Relaxed structures from a DFT study of these cases:
- an antiparallel bilayer of PtS2 in AbC AcB stacking; sites lettered from the bottom, anions in capitals
- an antiparallel bilayer of PtS2 midway between AbC AcB and AbC BaC stacking; sites lettered from the bottom, anions in capitals
- an antiparallel bilayer of PtS2 in AbC CbA stacking; sites lettered from the bottom, anions in capitals
- an antiparallel bilayer of PtS2 sliding from AbC AcB to AbC BaC stacking; sites lettered from the bottom, anions in capitals
- an antiparallel bilayer of PtS2 with its upper layer shifted 1/6 of the cell's long diagonal from AbC CbA stacking; sites lettered from the bottom, anions in capitals
- an antiparallel bilayer of PtS2 with its upper layer shifted 5/12 of the cell's long diagonal from AbC CbA stacking; sites lettered from the bottom, anions in capitals

They can include metastable forms, forms that only their symmetry keeps from distorting, and reference structures, such as a clean host or a free molecule. Many lattices were held, and may come from another functional.

A free-standing sheet (2 Pt and 4 S atoms), relaxed in r2SCAN+rVV10:
6
Lattice="3.0547 -1.7636 0 3.0547 1.7636 0 0 0 23" pbc="T T F"
S 0 0 7.131
Pt 2.036 0 8.378
S 4.073 0 9.626
S 4.073 0 13.374
Pt 2.036 0 14.622
S 0 0 15.869

A free-standing sheet (2 Pt and 4 S atoms), relaxed in r2SCAN+rVV10 with the layers' lateral shift held:
6
Lattice="3.0547 -1.7636 0 3.0547 1.7636 0 0 0 23" pbc="T T F"
S 0.002 0 7.295
Pt 2.039 0 8.544
S 4.069 0 9.79
S 5.094 0 13.209
Pt 3.053 0 14.456
S 1.016 0 15.705

A free-standing sheet (2 Pt and 4 S atoms), relaxed in r2SCAN+rVV10 with the layers' lateral shift held:
6
Lattice="3.0547 -1.7636 0 3.0547 1.7636 0 0 0 23" pbc="T T F"
S 0 0 7.508
Pt 2.035 0 8.758
S 4.075 0 10.001
S 0.508 0 12.998
Pt 4.582 0 14.243
S 2.547 0 15.492

A free-standing sheet (1 Pt and 2 S atoms), relaxed in r2SCAN+rVV10:
3
Lattice="3.0547 -1.7636 0 3.0547 1.7636 0 0 0 23" pbc="T T F"
S 0 0 10.253
Pt 2.036 0 11.5
S 4.073 0 12.747

A free-standing sheet (2 Pt and 4 S atoms), relaxed in rev-vdW-DF2:
6
Lattice="3.0714 -1.7733 0 3.0714 1.7733 0 0 0 23" pbc="T T F"
S 0 0 7.171
Pt 2.048 0 8.42
S 4.095 0 9.67
S 4.095 0 13.33
Pt 2.048 0 14.58
S 0 0 15.829

A free-standing sheet (2 Pt and 4 S atoms), relaxed in rev-vdW-DF2 with the layers' lateral shift held:
6
Lattice="3.0714 -1.7733 0 3.0714 1.7733 0 0 0 23" pbc="T T F"
S 0.002 0 7.338
Pt 2.05 0 8.589
S 4.091 0 9.837
S 5.123 0 13.163
Pt 3.07 0 14.411
S 1.022 0 15.662

A free-standing sheet (2 Pt and 4 S atoms), relaxed in rev-vdW-DF2 with the layers' lateral shift held:
6
Lattice="3.0714 -1.7733 0 3.0714 1.7733 0 0 0 23" pbc="T T F"
S 0 0 7.564
Pt 2.045 0 8.817
S 4.098 0 10.061
S 0.511 0 12.937
Pt 4.607 0 14.184
S 2.561 0 15.437

A free-standing sheet (1 Pt and 2 S atoms), relaxed in rev-vdW-DF2:
3
Lattice="3.0714 -1.7733 0 3.0714 1.7733 0 0 0 23" pbc="T T F"
S 0 0 10.251
Pt 2.048 0 11.5
S 4.095 0 12.749

A free-standing sheet (2 Pt and 4 S atoms), relaxed in optB86b-vdW:
6
Lattice="3.0691 -1.7719 0 3.0691 1.7719 0 0 0 23" pbc="T T F"
S 0 0 7.171
Pt 2.046 0 8.421
S 4.092 0 9.672
S 4.092 0 13.328
Pt 2.046 0 14.579
S 0 0 15.829

A free-standing sheet (2 Pt and 4 S atoms), relaxed in optB86b-vdW with the layers' lateral shift held:
6
Lattice="3.0691 -1.7719 0 3.0691 1.7719 0 0 0 23" pbc="T T F"
S 0.002 0 7.335
Pt 2.049 0 8.586
S 4.088 0 9.836
S 5.119 0 13.164
Pt 3.067 0 14.414
S 1.021 0 15.665

A free-standing sheet (2 Pt and 4 S atoms), relaxed in optB86b-vdW:
6
Lattice="3.0691 -1.7719 0 3.0691 1.7719 0 0 0 23" pbc="T T F"
S 0 0 7.596
Pt 2.046 0 8.851
S 4.092 0 10.095
S 0 0 12.902
Pt 4.092 0 14.151
S 2.046 0 15.404

A free-standing sheet (2 Pt and 4 S atoms), relaxed in optB86b-vdW with the layers' lateral shift held:
6
Lattice="3.0691 -1.7719 0 3.0691 1.7719 0 0 0 23" pbc="T T F"
S 0 0 7.556
Pt 2.044 0 8.81
S 4.095 0 10.055
S 0.51 0 12.943
Pt 4.603 0 14.191
S 2.559 0 15.444

A free-standing sheet (2 Pt and 4 S atoms), relaxed in optB86b-vdW with the layers' lateral shift held:
6
Lattice="3.0691 -1.7719 0 3.0691 1.7719 0 0 0 23" pbc="T T F"
S 0.001 0 7.523
Pt 2.044 0 8.776
S 4.093 0 10.024
S 1.024 0 12.976
Pt 5.113 0 14.224
S 3.07 0 15.477

A free-standing sheet (1 Pt and 2 S atoms), relaxed in optB86b-vdW:
3
Lattice="3.0691 -1.7719 0 3.0691 1.7719 0 0 0 23" pbc="T T F"
S 0 0 10.25
Pt 2.046 0 11.5
S 4.092 0 12.75

A free-standing sheet (2 Pt and 4 S atoms), relaxed in LDA:
6
Lattice="3.0472 -1.7593 0 3.0472 1.7593 0 0 0 23" pbc="T T F"
S 0 0 7.246
Pt 2.031 0 8.462
S 4.063 0 9.679
S 4.063 0 13.321
Pt 2.031 0 14.538
S 0 0 15.754

A free-standing sheet (2 Pt and 4 S atoms), relaxed in LDA with the layers' lateral shift held:
6
Lattice="3.0472 -1.7593 0 3.0472 1.7593 0 0 0 23" pbc="T T F"
S 0.001 0 7.434
Pt 2.034 0 8.652
S 4.059 0 9.867
S 5.082 0 13.132
Pt 3.046 0 14.349
S 1.014 0 15.566

A free-standing sheet (2 Pt and 4 S atoms), relaxed in LDA with the layers' lateral shift held:
6
Lattice="3.0472 -1.7593 0 3.0472 1.7593 0 0 0 23" pbc="T T F"
S 0 0 7.708
Pt 2.029 0 8.929
S 4.066 0 10.141
S 0.506 0 12.857
Pt 4.57 0 14.073
S 2.541 0 15.292

A free-standing sheet (2 Pt and 4 S atoms), relaxed in r2SCAN+rVV10 with the layers' lateral shift held:
6
Lattice="3.0547 -1.7636 0 3.0547 1.7636 0 0 0 23" pbc="T T F"
S 3.055 1.762 7.393
Pt 2.036 -0.002 8.642
S 4.074 0.004 9.888
S 1.019 0.437 13.112
Pt 5.09 0.443 14.358
S 3.055 0.443 15.607
